Relaxed structures from a DFT study of these cases:
- Y on Al's site in Al2Y (Fd-3m)
- Al vacancy in Al2Y (Fd-3m)
- Y vacancy in Al2Y (Fd-3m)
- interstitial Al in Al2Y (Fd-3m)
- interstitial Y in Al2Y (Fd-3m)
- Al on Y's site in Al2Y (Fd-3m)

They can include metastable forms and reference structures, such as a clean host or a free molecule. Learned potentials proposed many of the starting structures, and made any amorphous part.

A periodic cell (Al128Y65), relaxed in r2SCAN:
193
Lattice="0 -15.7097 0 -15.7097 0 0 0 0 -15.7097" pbc="T T T"
Y -11.767 -15.662 -15.669
Y -7.91 -11.793 -15.649
Al -10.8 -10.345 -15.183
Al -13.036 -12.763 -14.954
Al -6.737 -14.798 -14.784
Al -8.764 -8.762 -14.762
Al -6.838 -6.847 -14.754
Al -8.751 -1.181 -14.807
Al -14.761 -14.749 -14.728
Al -4.899 -12.765 -14.733
Al -2.946 -10.797 -14.731
Al -0.973 -8.831 -14.725
Al -14.733 -6.876 -14.724
Al -12.771 -4.904 -14.726
Al -4.887 -4.908 -14.732
Al -10.8 -2.981 -14.736
Al -2.933 -2.953 -14.726
Al -0.979 -0.991 -14.726
Y -5.824 -9.789 -13.773
Y -9.815 -5.922 -13.751
Y -9.423 -14.342 -13.709
Y -1.959 -13.747 -13.736
Y -13.691 -9.879 -13.736
Y -1.952 -5.893 -13.748
Y -13.74 -1.969 -13.743
Y -5.866 -1.986 -13.745
Y -10.8 -12.219 -13.309
Al -12.737 -14.699 -12.781
Al -4.878 -14.748 -12.752
Al -6.853 -12.786 -12.769
Al -0.992 -10.795 -12.764
Al -8.565 -10.574 -12.765
Al -10.816 -8.995 -12.777
Al -2.934 -8.833 -12.762
Al -12.761 -6.913 -12.768
Al -4.887 -6.867 -12.768
Al -14.722 -4.919 -12.761
Al -6.853 -4.92 -12.766
Al -8.82 -2.998 -12.754
Al -0.969 -2.952 -12.762
Al -2.93 -0.993 -12.758
Al -14.748 -12.759 -12.742
Al -10.822 -1.106 -12.725
Y -3.932 -11.793 -11.781
Y -0.001 -7.857 -11.786
Y -7.814 -7.815 -11.769
Y -11.776 -3.97 -11.783
Y -3.915 -3.934 -11.778
Y 0 -0.01 -11.775
Y -7.766 -0.097 -11.705
Y -12.177 -11.819 -11.187
Al -10.8 -14.741 -10.787
Al -2.946 -14.742 -10.787
Al -1.013 -12.776 -10.78
Al -8.864 -12.747 -10.829
Al -6.84 -10.801 -10.779
Al -12.816 -8.819 -10.751
Al -4.898 -8.835 -10.799
Al -10.8 -6.915 -10.808
Al -2.94 -6.87 -10.798
Al -8.833 -4.93 -10.795
Al -0.977 -4.913 -10.799
Al -14.725 -2.955 -10.797
Al -6.857 -2.976 -10.788
Al -12.766 -0.993 -10.795
Al -4.886 -1.003 -10.786
Al -14.864 -10.744 -10.731
Y -9.834 -9.859 -9.866
Y -5.892 -13.753 -9.809
Y -1.987 -9.809 -9.805
Y -13.752 -5.895 -9.812
Y -5.882 -5.892 -9.812
Y -9.82 -1.987 -9.812
Y -1.96 -1.971 -9.811
Y -13.835 -13.823 -9.721
Al -8.835 -14.733 -8.825
Al -1.005 -14.742 -8.816
Al -2.961 -12.77 -8.826
Al -4.912 -10.802 -8.828
Al -14.77 -8.8 -8.8
Al -6.875 -8.84 -8.836
Al -8.841 -6.889 -8.84
Al -0.994 -6.861 -8.827
Al -10.8 -4.921 -8.84
Al -2.945 -4.908 -8.834
Al -12.763 -2.952 -8.832
Al -4.901 -2.954 -8.827
Al -14.736 -1.002 -8.821
Al -6.865 -0.998 -8.817
Al -10.779 -12.803 -8.713
Al -12.85 -10.721 -8.637
Y -3.932 -7.853 -7.851
Y -11.78 -7.85 -7.852
Y -7.852 -3.933 -7.855
Y -0.002 -3.924 -7.851
Y -7.861 -11.786 -7.849
Y -0.025 -11.783 -7.832
Y -11.781 -0.007 -7.832
Y -3.931 -0.007 -7.848
Al -6.876 -14.731 -6.864
Al -4.922 -12.766 -6.866
Al -2.958 -10.802 -6.866
Al -8.84 -8.84 -6.885
Al -1.005 -8.822 -6.861
Al -14.743 -6.854 -6.866
Al -6.873 -6.876 -6.882
Al -12.766 -4.904 -6.878
Al -4.907 -4.912 -6.876
Al -10.8 -2.946 -6.873
Al -2.946 -2.949 -6.87
Al -8.838 -0.986 -6.867
Al -0.99 -0.991 -6.864
Al -14.744 -14.74 -6.843
Al -12.781 -12.775 -6.821
Al -10.8 -10.792 -6.838
Y -1.976 -13.75 -5.885
Y -13.77 -9.797 -5.865
Y -5.896 -9.819 -5.895
Y -9.818 -5.887 -5.902
Y -1.974 -5.881 -5.889
Y -13.749 -1.963 -5.885
Y -5.889 -1.968 -5.895
Y -9.825 -13.745 -5.849
Al -12.768 -14.733 -4.889
Al -4.914 -14.729 -4.905
Al -14.748 -12.762 -4.899
Al -6.879 -12.767 -4.899
Al -8.83 -10.802 -4.915
Al -1.004 -10.796 -4.911
Al -10.805 -8.82 -4.926
Al -2.956 -8.833 -4.912
Al -12.771 -6.854 -4.921
Al -4.909 -6.871 -4.917
Al -14.73 -4.897 -4.913
Al -6.871 -4.906 -4.922
Al -8.835 -2.941 -4.914
Al -0.984 -2.943 -4.907
Al -10.801 -0.979 -4.897
Al -2.946 -0.984 -4.911
Y -7.837 -7.836 -3.952
Y -11.786 -11.777 -3.897
Y -3.939 -11.78 -3.926
Y -0.021 -7.833 -3.941
Y -11.783 -3.916 -3.931
Y -3.917 -3.93 -3.938
Y -7.849 -0.007 -3.924
Y -0.009 -0.006 -3.927
Al -1.004 -12.761 -2.952
Al -14.763 -10.775 -2.972
Al -12.789 -8.801 -2.981
Al -4.909 -8.832 -2.951
Al -2.946 -6.868 -2.95
Al -10.8 -6.841 -2.977
Al -8.83 -4.898 -2.965
Al -6.857 -2.953 -2.964
Al -4.897 -0.992 -2.958
Al -10.8 -14.72 -2.904
Al -2.951 -14.73 -2.948
Al -8.84 -12.76 -2.906
Al -6.868 -10.804 -2.942
Al -0.982 -4.902 -2.948
Al -14.728 -2.936 -2.943
Al -12.759 -0.978 -2.93
Y -9.769 -9.745 -2.08
Y -13.787 -13.759 -2.003
Y -5.89 -13.742 -1.962
Y -1.976 -9.806 -1.972
Y -13.764 -5.867 -1.983
Y -5.87 -5.878 -1.986
Y -9.821 -1.967 -1.969
Y -1.959 -1.968 -1.965
Al -12.837 -10.766 -1.057
Al -8.784 -14.778 -0.999
Al -0.993 -14.73 -0.984
Al -2.957 -12.767 -0.986
Al -4.918 -10.803 -0.988
Al -14.746 -8.815 -0.999
Al -6.855 -8.819 -1.004
Al -0.982 -6.867 -0.987
Al -8.812 -6.838 -1.018
Al -10.795 -4.893 -0.999
Al -2.936 -4.907 -0.986
Al -4.886 -2.958 -0.997
Al -12.761 -2.934 -0.979
Al -14.726 -0.983 -0.978
Al -6.831 -1.019 -1.019
Al -10.785 -12.751 -0.823
Y -11.832 -7.739 -0.073
Y -0.067 -11.755 -0.029
Y -3.915 -7.846 -0.012
Y -7.831 -3.954 -0.021
Y -15.705 -3.924 0.001
Y -3.904 -0.013 -0.01

A periodic cell (Al128Y65), relaxed in r2SCAN:
193
Lattice="0 -15.7097 0 -15.7097 0 0 0 0 -15.7097" pbc="T T T"
Y -11.762 -15.672 -15.705
Y -0.048 -11.866 -15.658
Y -7.87 -11.779 -15.705
Y -15.616 -3.955 -15.685
Y -7.837 -3.912 -15.705
Y -3.932 -0.004 -15.7
Y -4.069 -7.943 -15.621
Al -12.758 -4.913 -14.803
Al -14.723 -14.738 -14.716
Al -6.878 -14.729 -14.723
Al -12.767 -12.77 -14.719
Al -4.931 -12.785 -14.717
Al -2.992 -10.853 -14.684
Al -10.817 -10.79 -14.728
Al -8.873 -8.832 -14.733
Al -6.906 -6.873 -14.716
Al -4.932 -4.912 -14.708
Al -10.773 -2.919 -14.712
Al -2.963 -2.938 -14.696
Al -8.829 -0.969 -14.722
Al -0.975 -0.995 -14.719
Al -1.067 -8.946 -14.619
Al -14.852 -7.054 -14.379
Y -9.833 -5.898 -13.76
Y -1.983 -13.774 -13.725
Y -9.818 -13.74 -13.741
Y -13.748 -9.878 -13.687
Y -5.931 -9.849 -13.716
Y -2 -5.9 -13.699
Y -13.739 -1.968 -13.748
Y -5.9 -1.96 -13.729
Al -12.762 -14.729 -12.762
Al -4.918 -14.736 -12.756
Al -6.885 -12.773 -12.758
Al -8.852 -10.799 -12.765
Al -10.817 -8.836 -12.775
Al -12.749 -6.875 -12.76
Al -14.722 -4.905 -12.757
Al -6.888 -4.912 -12.753
Al -0.979 -2.957 -12.764
Al -8.828 -2.935 -12.764
Al -10.791 -0.97 -12.767
Al -2.949 -0.988 -12.756
Al -14.734 -12.789 -12.739
Al -1.026 -10.859 -12.705
Al -2.992 -8.881 -12.712
Al -4.936 -6.878 -12.735
Y -7.852 -15.704 -11.782
Y -11.782 -11.79 -11.775
Y -3.954 -11.808 -11.756
Y -7.87 -7.86 -11.785
Y -11.769 -3.918 -11.793
Y -3.93 -3.928 -11.773
Y -0.001 -0.014 -11.779
Y -0.048 -7.906 -11.699
Al -10.798 -14.723 -10.804
Al -2.95 -14.736 -10.79
Al -8.841 -12.763 -10.802
Al -0.988 -12.788 -10.777
Al -14.734 -10.825 -10.776
Al -6.885 -10.806 -10.791
Al -12.767 -8.846 -10.795
Al -4.931 -8.847 -10.78
Al -10.794 -6.879 -10.811
Al -2.966 -6.883 -10.782
Al -8.834 -4.909 -10.816
Al -0.986 -4.917 -10.795
Al -14.727 -2.942 -10.806
Al -6.87 -2.944 -10.802
Al -12.759 -0.978 -10.814
Al -4.908 -0.985 -10.799
Y -13.747 -13.75 -9.815
Y -5.893 -13.747 -9.817
Y -9.818 -9.824 -9.824
Y -1.983 -9.84 -9.791
Y -13.741 -5.89 -9.849
Y -5.894 -5.896 -9.82
Y -9.807 -1.953 -9.832
Y -1.965 -1.967 -9.819
Al -8.828 -6.873 -8.851
Al -10.774 -4.899 -8.873
Al -12.749 -2.933 -8.872
Al -8.824 -14.716 -8.849
Al -0.982 -14.73 -8.835
Al -10.798 -12.76 -8.842
Al -2.95 -12.775 -8.828
Al -12.762 -10.803 -8.836
Al -4.918 -10.808 -8.828
Al -14.723 -8.849 -8.826
Al -6.878 -8.841 -8.836
Al -0.985 -6.881 -8.828
Al -2.947 -4.911 -8.839
Al -4.906 -2.944 -8.842
Al -14.725 -0.974 -8.85
Al -6.86 -0.973 -8.847
Y -11.763 -15.685 -7.88
Y -3.923 -15.701 -7.863
Y -7.852 -11.783 -7.861
Y -11.762 -7.859 -7.892
Y -3.932 -7.865 -7.851
Y -15.704 -3.921 -7.885
Y -7.838 -3.919 -7.872
Y -0.001 -11.785 -7.841
Al -14.725 -14.715 -6.881
Al -6.86 -14.718 -6.882
Al -12.759 -12.751 -6.877
Al -4.908 -12.766 -6.87
Al -10.791 -10.798 -6.885
Al -2.949 -10.808 -6.866
Al -8.829 -8.842 -6.886
Al -0.975 -8.845 -6.86
Al -14.699 -6.886 -6.918
Al -6.87 -6.876 -6.888
Al -12.726 -4.889 -6.936
Al -4.904 -4.912 -6.885
Al -10.754 -2.906 -6.942
Al -2.948 -2.929 -6.895
Al -8.807 -0.953 -6.902
Al -0.982 -0.975 -6.879
Y -13.706 -1.902 -5.953
Y -9.807 -13.733 -5.902
Y -1.965 -13.745 -5.887
Y -13.739 -9.816 -5.887
Y -5.9 -9.835 -5.895
Y -9.788 -5.888 -5.919
Y -1.98 -5.926 -5.938
Y -5.877 -1.952 -5.903
Al -12.686 -6.914 -5.054
Al -14.668 -4.837 -5.092
Al -8.767 -2.903 -4.952
Al -0.968 -2.903 -4.952
Al -12.749 -14.693 -4.922
Al -4.906 -14.723 -4.911
Al -14.727 -12.758 -4.913
Al -6.87 -12.763 -4.91
Al -8.828 -10.8 -4.92
Al -0.979 -10.801 -4.898
Al -10.773 -8.852 -4.936
Al -2.963 -8.869 -4.917
Al -4.931 -6.898 -4.931
Al -6.853 -4.903 -4.93
Al -2.948 -0.96 -4.925
Al -10.754 -0.913 -4.948
Y -11.567 -3.739 -4.116
Y -3.953 -3.905 -3.95
Y -15.704 -15.68 -3.934
Y -7.838 -15.693 -3.936
Y -11.769 -11.771 -3.937
Y -3.93 -11.792 -3.927
Y -15.616 -7.88 -3.9
Y -7.837 -7.86 -3.943
Al -10.774 -14.691 -2.956
Al -10.654 -6.913 -3.005
Al -8.784 -4.885 -2.97
Al -6.853 -2.925 -2.952
Al -14.668 -2.763 -3.017
Al -12.726 -0.919 -2.966
Al -2.947 -14.726 -2.943
Al -0.986 -12.77 -2.938
Al -8.834 -12.749 -2.946
Al -14.722 -10.807 -2.95
Al -6.888 -10.812 -2.943
Al -4.932 -8.857 -2.943
Al -12.758 -8.761 -2.942
Al -3.04 -6.945 -2.95
Al -4.904 -0.97 -2.943
Y -0.835 -5.016 -2.839
Y -13.109 -5.328 -2.527
Y -13.741 -13.716 -1.965
Y -5.894 -13.745 -1.959
Y -2 -9.866 -1.954
Y -9.833 -9.805 -1.957
Y -5.896 -5.888 -1.967
Y -9.788 -1.936 -1.967
Y -1.98 -1.917 -1.928
Al -14.725 -6.737 -1.118
Al -8.828 -14.713 -0.982
Al -0.985 -14.737 -0.974
Al -10.794 -12.753 -0.976
Al -2.966 -12.782 -0.972
Al -12.749 -10.805 -0.98
Al -4.936 -10.83 -0.977
Al -6.906 -8.848 -0.982
Al -8.824 -6.872 -0.983
Al -4.931 -2.923 -0.957
Al -6.87 -0.966 -0.979
Al -14.699 -0.936 -0.969
Al -10.654 -4.85 -0.942
Al -3.04 -4.905 -0.909
Al -12.686 -2.801 -0.941
Al -14.852 -9.186 -0.801
Al -1.429 -7.085 -0.77
Y -11.91 -7.778 -0.077

A periodic cell (Al129Y64), relaxed in r2SCAN:
193
Lattice="0 -15.7097 0 -15.7097 0 0 0 0 -15.7097" pbc="T T T"
Y -11.715 -15.611 -15.642
Y -7.954 -11.85 -15.642
Al -13.136 -12.604 -14.888
Al -10.961 -10.429 -14.888
Al -6.748 -14.778 -14.756
Al -8.787 -1.107 -14.756
Al -14.737 -14.736 -14.727
Al -4.893 -12.77 -14.722
Al -2.969 -10.794 -14.73
Al -8.829 -8.827 -14.727
Al -1.006 -8.815 -14.737
Al -6.87 -6.879 -14.732
Al -14.75 -6.849 -14.737
Al -12.771 -4.886 -14.73
Al -4.902 -4.918 -14.726
Al -10.795 -2.962 -14.722
Al -2.937 -2.953 -14.726
Al -0.976 -0.985 -14.732
Al -10.712 -12.853 -14.639
Y -13.788 -9.777 -13.758
Y -5.91 -9.833 -13.751
Y -1.967 -5.888 -13.751
Y -13.732 -1.945 -13.751
Y -1.946 -13.749 -13.743
Y -9.815 -5.909 -13.743
Y -5.867 -1.988 -13.74
Y -9.244 -14.321 -13.171
Al -12.684 -14.719 -12.773
Al -14.737 -12.765 -12.756
Al -8.846 -10.881 -12.773
Al -0.992 -10.794 -12.772
Al -10.799 -8.827 -12.756
Al -2.951 -8.837 -12.766
Al -12.771 -6.863 -12.772
Al -4.909 -6.888 -12.765
Al -14.727 -4.903 -12.766
Al -6.857 -4.935 -12.755
Al -0.967 -2.946 -12.765
Al -2.92 -0.998 -12.755
Al -4.86 -14.752 -12.74
Al -6.748 -12.736 -12.714
Al -8.812 -2.995 -12.74
Al -10.829 -1.107 -12.714
Y -11.715 -11.85 -11.882
Y -3.907 -11.784 -11.774
Y -7.846 -7.863 -11.774
Y -0.005 -7.849 -11.786
Y -11.781 -3.947 -11.774
Y -3.912 -3.943 -11.774
Y -15.701 -0.009 -11.774
Y -7.661 -0.194 -11.588
Al -2.92 -14.737 -10.784
Al -0.976 -12.76 -10.798
Al -14.72 -10.8 -10.821
Al -6.855 -10.793 -10.783
Al -12.764 -8.845 -10.821
Al -4.902 -8.843 -10.795
Al -10.805 -6.879 -10.798
Al -2.943 -6.877 -10.802
Al -8.828 -4.935 -10.784
Al -0.978 -4.912 -10.802
Al -14.722 -2.953 -10.795
Al -6.833 -3.012 -10.76
Al -12.772 -1 -10.783
Al -4.843 -1.022 -10.76
Al -10.829 -14.778 -10.676
Al -8.787 -12.736 -10.676
Y -5.867 -13.752 -9.795
Y -13.732 -13.741 -9.837
Y -9.824 -9.833 -9.837
Y -1.962 -9.816 -9.823
Y -13.749 -5.893 -9.823
Y -5.881 -5.906 -9.808
Y -9.812 -1.988 -9.795
Y -1.948 -1.974 -9.808
Al -12.758 -10.806 -8.87
Al -14.726 -8.839 -8.852
Al -8.812 -14.752 -8.787
Al -0.967 -14.727 -8.836
Al -10.795 -12.77 -8.82
Al -2.937 -12.766 -8.829
Al -4.904 -10.8 -8.831
Al -6.868 -8.843 -8.829
Al -8.837 -6.888 -8.836
Al -0.98 -6.875 -8.844
Al -10.798 -4.918 -8.829
Al -2.935 -4.92 -8.828
Al -12.765 -2.951 -8.831
Al -4.881 -2.973 -8.809
Al -14.722 -0.987 -8.829
Al -6.833 -1.022 -8.77
Y 0.002 -11.779 -7.872
Y -11.785 -7.856 -7.872
Y -3.924 -7.858 -7.851
Y -15.706 -3.931 -7.851
Y -7.846 -11.784 -7.835
Y -7.846 -3.943 -7.839
Y -11.781 -0.008 -7.835
Y -3.912 -0.009 -7.839
Al -14.727 -14.726 -6.879
Al -12.771 -12.762 -6.896
Al -4.902 -12.766 -6.864
Al -10.803 -10.794 -6.896
Al -2.951 -10.798 -6.878
Al -8.839 -8.837 -6.879
Al -0.991 -8.833 -6.885
Al -14.732 -6.864 -6.885
Al -6.875 -6.877 -6.87
Al -12.766 -4.904 -6.878
Al -4.9 -4.92 -6.862
Al -10.798 -2.953 -6.864
Al -2.935 -2.954 -6.862
Al -0.978 -0.98 -6.87
Al -6.857 -14.737 -6.847
Al -8.828 -0.998 -6.847
Y -9.815 -13.749 -5.873
Y -1.967 -13.742 -5.894
Y -13.767 -9.797 -5.925
Y -5.895 -9.816 -5.89
Y -9.823 -5.888 -5.894
Y -1.966 -5.889 -5.893
Y -13.749 -1.959 -5.89
Y -5.881 -1.974 -5.876
Al -12.771 -14.72 -4.919
Al -4.909 -14.727 -4.895
Al -14.75 -12.755 -4.933
Al -6.87 -12.76 -4.903
Al -8.844 -10.794 -4.919
Al -1.004 -10.792 -4.932
Al -10.809 -8.815 -4.933
Al -2.958 -8.833 -4.918
Al -12.772 -6.85 -4.932
Al -4.917 -6.875 -4.908
Al -14.732 -4.897 -4.918
Al -6.875 -4.912 -4.905
Al -8.837 -2.946 -4.895
Al -0.98 -2.938 -4.908
Al -10.805 -0.985 -4.903
Al -2.943 -0.98 -4.905
Y -11.835 -11.73 -4.02
Y -0.027 -7.828 -3.955
Y -0.005 -15.706 -3.933
Y -3.944 -11.779 -3.926
Y -7.858 -7.849 -3.933
Y -11.785 -3.911 -3.926
Y -3.924 -3.931 -3.924
Y -7.846 -0.009 -3.919
Al -10.799 -14.736 -2.955
Al -8.829 -12.765 -2.955
Al -1.006 -12.755 -2.968
Al -14.778 -10.756 -2.996
Al -12.809 -8.786 -2.996
Al -10.809 -6.849 -2.968
Al -2.951 -14.726 -2.945
Al -6.893 -10.8 -2.937
Al -4.925 -8.839 -2.943
Al -2.958 -6.864 -2.949
Al -8.839 -4.903 -2.945
Al -0.991 -4.897 -2.949
Al -6.868 -2.953 -2.939
Al -14.726 -2.93 -2.943
Al -12.764 -0.962 -2.937
Al -4.902 -0.987 -2.939
Y -13.788 -13.734 -2.005
Y -9.83 -9.777 -2.005
Y -1.997 -9.797 -1.985
Y -13.767 -5.857 -1.985
Y -5.895 -5.893 -1.967
Y -1.962 -1.959 -1.967
Y -5.91 -13.741 -1.95
Y -9.824 -1.945 -1.95
Al -10.961 -12.604 -1.354
Al -12.865 -10.7 -1.083
Al -0.992 -14.72 -0.988
Al -2.969 -12.762 -0.988
Al -4.942 -10.806 -0.976
Al -14.778 -8.786 -1.027
Al -6.893 -8.845 -0.982
Al -8.844 -6.863 -0.988
Al -1.004 -6.85 -0.99
Al -10.803 -4.886 -0.988
Al -2.951 -4.904 -0.984
Al -4.904 -2.951 -0.983
Al -12.758 -2.913 -0.976
Al -14.72 -0.962 -0.982
Al -6.855 -1 -0.99
Al -8.846 -14.719 -0.901
Y -0.093 -11.73 -0.053
Y -11.835 -7.762 -0.053
Y -3.944 -7.856 -0.003
Y -7.846 -3.947 0.001
Y 0.002 -3.911 -0.003
Y -3.907 -0.008 0.001

A periodic cell (Al128Y63), relaxed in r2SCAN:
191
Lattice="0 -15.7097 0 -15.7097 0 0 0 0 -15.7097" pbc="T T T"
Y -11.781 -15.703 -15.703
Y -15.703 -11.781 -15.703
Y -3.934 -7.856 -15.703
Y -7.856 -3.934 -15.703
Al -14.72 -14.72 -14.72
Al -6.868 -14.734 -14.734
Al -12.752 -12.752 -14.706
Al -4.903 -12.769 -14.734
Al -10.801 -10.801 -14.715
Al -2.944 -10.8 -14.73
Al -8.836 -8.836 -14.715
Al -0.983 -8.837 -14.73
Al -14.734 -6.868 -14.734
Al -6.885 -6.885 -14.706
Al -12.769 -4.903 -14.734
Al -4.917 -4.917 -14.72
Al -10.8 -2.944 -14.73
Al -2.946 -2.946 -14.726
Al -8.837 -0.983 -14.73
Al -0.981 -0.981 -14.726
Y -9.82 -13.731 -13.731
Y -1.961 -13.748 -13.748
Y -13.731 -9.82 -13.731
Y -5.906 -9.818 -13.731
Y -9.818 -5.906 -13.731
Y -1.966 -5.889 -13.748
Y -13.748 -1.961 -13.748
Y -5.889 -1.966 -13.748
Al -12.752 -14.706 -12.752
Al -4.903 -14.734 -12.769
Al -14.706 -12.752 -12.752
Al -6.855 -12.782 -12.782
Al -8.805 -10.833 -12.812
Al -0.973 -10.801 -12.766
Al -10.833 -8.805 -12.812
Al -2.955 -8.837 -12.766
Al -12.782 -6.855 -12.782
Al -4.931 -6.885 -12.752
Al -14.734 -4.903 -12.769
Al -6.885 -4.931 -12.752
Al -8.837 -2.955 -12.766
Al -0.983 -2.944 -12.763
Al -10.801 -0.973 -12.766
Al -2.944 -0.983 -12.763
Y -15.703 -15.703 -11.781
Y -3.909 -11.792 -11.792
Y -0.018 -7.846 -11.792
Y -11.792 -3.909 -11.792
Y -3.934 -3.934 -11.781
Y -7.846 -0.018 -11.792
Y -11.646 -11.646 -11.646
Y -7.992 -7.992 -11.646
Al -10.801 -14.715 -10.801
Al -2.944 -14.73 -10.8
Al -8.805 -12.812 -10.833
Al -0.973 -12.766 -10.801
Al -14.715 -10.801 -10.801
Al -6.825 -10.833 -10.833
Al -12.812 -8.805 -10.833
Al -4.923 -8.836 -10.801
Al -2.955 -6.871 -10.801
Al -10.833 -6.825 -10.833
Al -8.836 -4.923 -10.801
Al -0.983 -4.908 -10.8
Al -6.871 -2.955 -10.801
Al -14.73 -2.944 -10.8
Al -12.766 -0.973 -10.801
Al -4.908 -0.983 -10.8
Y -13.731 -13.731 -9.82
Y -5.906 -13.731 -9.818
Y -1.964 -9.819 -9.819
Y -13.731 -5.906 -9.818
Y -5.906 -5.906 -9.82
Y -9.819 -1.964 -9.819
Y -1.964 -1.964 -9.819
Al -8.836 -14.715 -8.836
Al -0.983 -14.73 -8.837
Al -10.833 -12.812 -8.805
Al -2.955 -12.766 -8.837
Al -12.812 -10.833 -8.805
Al -4.923 -10.801 -8.836
Al -14.715 -8.836 -8.836
Al -6.825 -8.805 -8.805
Al -0.973 -6.871 -8.837
Al -8.805 -6.825 -8.805
Al -10.801 -4.923 -8.836
Al -2.944 -4.908 -8.837
Al -12.766 -2.955 -8.837
Al -4.908 -2.944 -8.837
Al -14.73 -0.983 -8.837
Al -6.871 -0.973 -8.837
Y -7.992 -11.646 -7.992
Y -11.646 -7.992 -7.992
Y -3.934 -15.703 -7.856
Y -15.703 -3.934 -7.856
Y -0.018 -11.792 -7.846
Y -3.909 -7.846 -7.846
Y -7.846 -3.909 -7.846
Y -11.792 -0.018 -7.846
Al -14.734 -14.734 -6.868
Al -6.885 -14.706 -6.885
Al -12.782 -12.782 -6.855
Al -4.931 -12.752 -6.885
Al -2.955 -10.801 -6.871
Al -0.973 -8.837 -6.871
Al -14.706 -6.885 -6.885
Al -6.855 -6.855 -6.855
Al -12.752 -4.931 -6.885
Al -4.903 -4.903 -6.868
Al -10.801 -2.955 -6.871
Al -2.944 -2.944 -6.874
Al -8.837 -0.973 -6.871
Al -0.983 -0.983 -6.874
Al -10.833 -10.833 -6.825
Al -8.805 -8.805 -6.825
Y -9.818 -13.731 -5.906
Y -1.966 -13.748 -5.889
Y -13.731 -9.818 -5.906
Y -5.906 -9.82 -5.906
Y -9.82 -5.906 -5.906
Y -1.961 -5.889 -5.889
Y -13.748 -1.966 -5.889
Y -5.889 -1.961 -5.889
Al -12.769 -14.734 -4.903
Al -4.917 -14.72 -4.917
Al -14.734 -12.769 -4.903
Al -6.885 -12.752 -4.931
Al -8.836 -10.801 -4.923
Al -0.983 -10.8 -4.908
Al -10.801 -8.836 -4.923
Al -2.944 -8.837 -4.908
Al -12.752 -6.885 -4.931
Al -4.903 -6.868 -4.903
Al -14.72 -4.917 -4.917
Al -6.868 -4.903 -4.903
Al -8.837 -2.944 -4.908
Al -0.981 -2.946 -4.911
Al -10.8 -0.983 -4.908
Al -2.946 -0.981 -4.911
Y -7.856 -15.703 -3.934
Y -11.792 -11.792 -3.909
Y -3.934 -11.781 -3.934
Y -15.703 -7.856 -3.934
Y -7.846 -7.846 -3.909
Y -11.781 -3.934 -3.934
Y -3.924 -3.924 -3.924
Y -0.003 -0.003 -3.924
Al -8.837 -12.766 -2.955
Al -6.871 -10.801 -2.955
Al -12.766 -8.837 -2.955
Al -10.801 -6.871 -2.955
Al -10.8 -14.73 -2.944
Al -2.946 -14.726 -2.946
Al -0.983 -12.763 -2.944
Al -14.73 -10.8 -2.944
Al -4.908 -8.837 -2.944
Al -2.944 -6.874 -2.944
Al -8.837 -4.908 -2.944
Al -0.981 -4.911 -2.946
Al -14.726 -2.946 -2.946
Al -6.874 -2.944 -2.944
Al -12.763 -0.983 -2.944
Al -4.911 -0.981 -2.946
Y -13.748 -13.748 -1.961
Y -5.889 -13.748 -1.966
Y -9.819 -9.819 -1.964
Y -1.964 -9.819 -1.964
Y -13.748 -5.889 -1.966
Y -5.889 -5.889 -1.961
Y -9.819 -1.964 -1.964
Y -1.964 -1.964 -1.964
Al -8.837 -14.73 -0.983
Al -0.981 -14.726 -0.981
Al -10.801 -12.766 -0.973
Al -2.944 -12.763 -0.983
Al -12.766 -10.801 -0.973
Al -4.908 -10.8 -0.983
Al -14.73 -8.837 -0.983
Al -6.871 -8.837 -0.973
Al -8.837 -6.871 -0.973
Al -0.983 -6.874 -0.983
Al -10.8 -4.908 -0.983
Al -2.946 -4.911 -0.981
Al -12.763 -2.944 -0.983
Al -4.911 -2.946 -0.981
Al -14.726 -0.981 -0.981
Al -6.874 -0.983 -0.983
Y -7.846 -11.792 -0.018
Y -11.792 -7.846 -0.018
Y -0.003 -3.924 -0.003
Y -3.924 -0.003 -0.003
